Relaxed structures from a DFT study of these cases:
- Zn in place of one Ir atom in the top plane of the Ir(100) surface
- Zn in place of one Ir atom 1.8 Å below the Ir(100) surface
- Zn in place of one Ir atom 3.8 Å below the Ir(100) surface

They can include metastable forms, forms that only their symmetry keeps from distorting, and reference structures, such as a clean host or a free molecule. Many lattices were held, and may come from another functional. Learned potentials proposed many of the starting structures, and made any amorphous part.

A slab (47 Ir and 1 Zn atoms), relaxed in rev-vdW-DF2 with the first 16 atoms held:
48
Lattice="7.7231 0 0 0 7.7231 0 0 0 23.2" pbc="T T F"
Ir 1.931 0 5.5
Ir 5.792 0 5.5
Ir 0 1.931 5.5
Ir 3.862 1.931 5.5
Ir 1.931 3.862 5.5
Ir 5.792 3.862 5.5
Ir 0 5.792 5.5
Ir 3.862 5.792 5.5
Ir 0 0 7.431
Ir 3.862 0 7.431
Ir 1.931 1.931 7.431
Ir 5.792 1.931 7.431
Ir 0 3.862 7.431
Ir 3.862 3.862 7.431
Ir 1.931 5.792 7.431
Ir 5.792 5.792 7.431
Ir 5.792 3.864 9.349
Ir 3.864 5.792 9.349
Ir 7.72 5.792 9.349
Ir 5.792 7.72 9.349
Ir 3.868 1.931 9.361
Ir 7.716 1.931 9.361
Ir 1.93 3.869 9.361
Ir 1.931 7.716 9.361
Ir 0 0.001 11.29
Ir 3.861 0 11.29
Ir 1.931 1.931 11.299
Ir 5.792 1.931 11.283
Ir 0 3.862 11.29
Ir 3.861 3.862 11.29
Ir 1.93 5.793 11.283
Ir 5.792 5.792 11.293
Ir 1.93 0.013 13.239
Ir 5.792 0.012 13.216
Ir 0.012 1.931 13.24
Ir 3.849 1.931 13.24
Ir 1.93 3.849 13.24
Ir 5.792 3.85 13.216
Ir 0.011 5.792 13.216
Ir 3.85 5.793 13.215
Ir 5.792 1.931 15.047
Ir 1.931 5.793 15.046
Ir 5.792 5.793 15.045
Ir 3.886 3.886 15.056
Ir 7.699 3.886 15.056
Ir 3.885 7.699 15.056
Ir 7.699 7.699 15.056
Zn 1.93 1.931 15.267

A slab (47 Ir and 1 Zn atoms), relaxed in rev-vdW-DF2 with the first 16 atoms held:
48
Lattice="7.7231 0 0 0 7.7231 0 0 0 23.2" pbc="T T F"
Ir 1.931 0 5.5
Ir 5.792 0 5.5
Ir 0 1.931 5.5
Ir 3.862 1.931 5.5
Ir 1.931 3.862 5.5
Ir 5.792 3.862 5.5
Ir 0 5.792 5.5
Ir 3.862 5.792 5.5
Ir 0 0 7.431
Ir 3.862 0 7.431
Ir 1.931 1.931 7.431
Ir 5.792 1.931 7.431
Ir 0 3.862 7.431
Ir 3.862 3.862 7.431
Ir 1.931 5.792 7.431
Ir 5.792 5.792 7.431
Ir 1.93 0 9.348
Ir 5.792 3.862 9.348
Ir 5.792 0 9.354
Ir 0.001 1.932 9.352
Ir 3.861 1.932 9.352
Ir 1.931 3.861 9.366
Ir 0.001 5.791 9.352
Ir 3.861 5.792 9.352
Ir 3.867 0 11.282
Ir 7.718 0 11.282
Ir 1.931 1.917 11.281
Ir 5.792 1.925 11.282
Ir 3.875 3.861 11.281
Ir 7.709 3.861 11.281
Ir 1.931 5.806 11.281
Ir 5.792 5.797 11.282
Zn 1.931 3.861 13.144
Ir 1.931 -0.001 13.237
Ir 3.873 1.919 13.221
Ir 7.711 1.919 13.222
Ir 5.792 3.861 13.237
Ir 3.873 5.803 13.221
Ir 7.711 5.803 13.221
Ir 5.792 -0.001 13.251
Ir 1.931 1.974 15.036
Ir 0.044 3.861 15.036
Ir 3.818 3.861 15.036
Ir 1.931 5.748 15.036
Ir 3.854 -0.001 15.064
Ir 5.792 1.938 15.064
Ir 5.792 5.784 15.064
Ir 0.008 7.722 15.065

A slab (47 Ir and 1 Zn atoms), relaxed in rev-vdW-DF2 with the first 16 atoms held:
48
Lattice="7.7231 0 0 0 7.7231 0 0 0 23.2" pbc="T T F"
Ir 1.931 0 5.5
Ir 5.792 0 5.5
Ir 0 1.931 5.5
Ir 3.862 1.931 5.5
Ir 1.931 3.862 5.5
Ir 5.792 3.862 5.5
Ir 0 5.792 5.5
Ir 3.862 5.792 5.5
Ir 0 0 7.431
Ir 3.862 0 7.431
Ir 1.931 1.931 7.431
Ir 5.792 1.931 7.431
Ir 0 3.862 7.431
Ir 3.862 3.862 7.431
Ir 1.931 5.792 7.431
Ir 5.792 5.792 7.431
Ir 1.936 0 9.347
Ir 5.787 0 9.347
Ir 0 1.936 9.347
Ir 3.862 1.925 9.35
Ir 1.925 3.861 9.35
Ir 5.798 3.861 9.35
Ir 0 5.787 9.347
Ir 3.862 5.798 9.35
Ir 0 0 11.287
Ir 3.862 0 11.284
Ir 1.915 1.914 11.282
Ir 5.809 1.914 11.283
Ir 0 3.861 11.284
Zn 3.862 3.861 11.273
Ir 1.915 5.808 11.282
Ir 5.809 5.808 11.282
Ir 1.935 -0.001 13.234
Ir 5.79 -0.001 13.235
Ir 0.001 1.934 13.235
Ir 3.862 1.937 13.231
Ir 1.938 3.861 13.231
Ir 5.787 3.861 13.231
Ir 0.001 5.788 13.234
Ir 3.862 5.785 13.231
Ir 3.862 0 15.046
Ir 0.001 3.861 15.046
Ir 0.001 -0.001 15.055
Ir 1.929 1.927 15.064
Ir 5.796 1.927 15.065
Ir 3.863 3.861 15.054
Ir 1.929 5.795 15.065
Ir 5.797 5.794 15.065
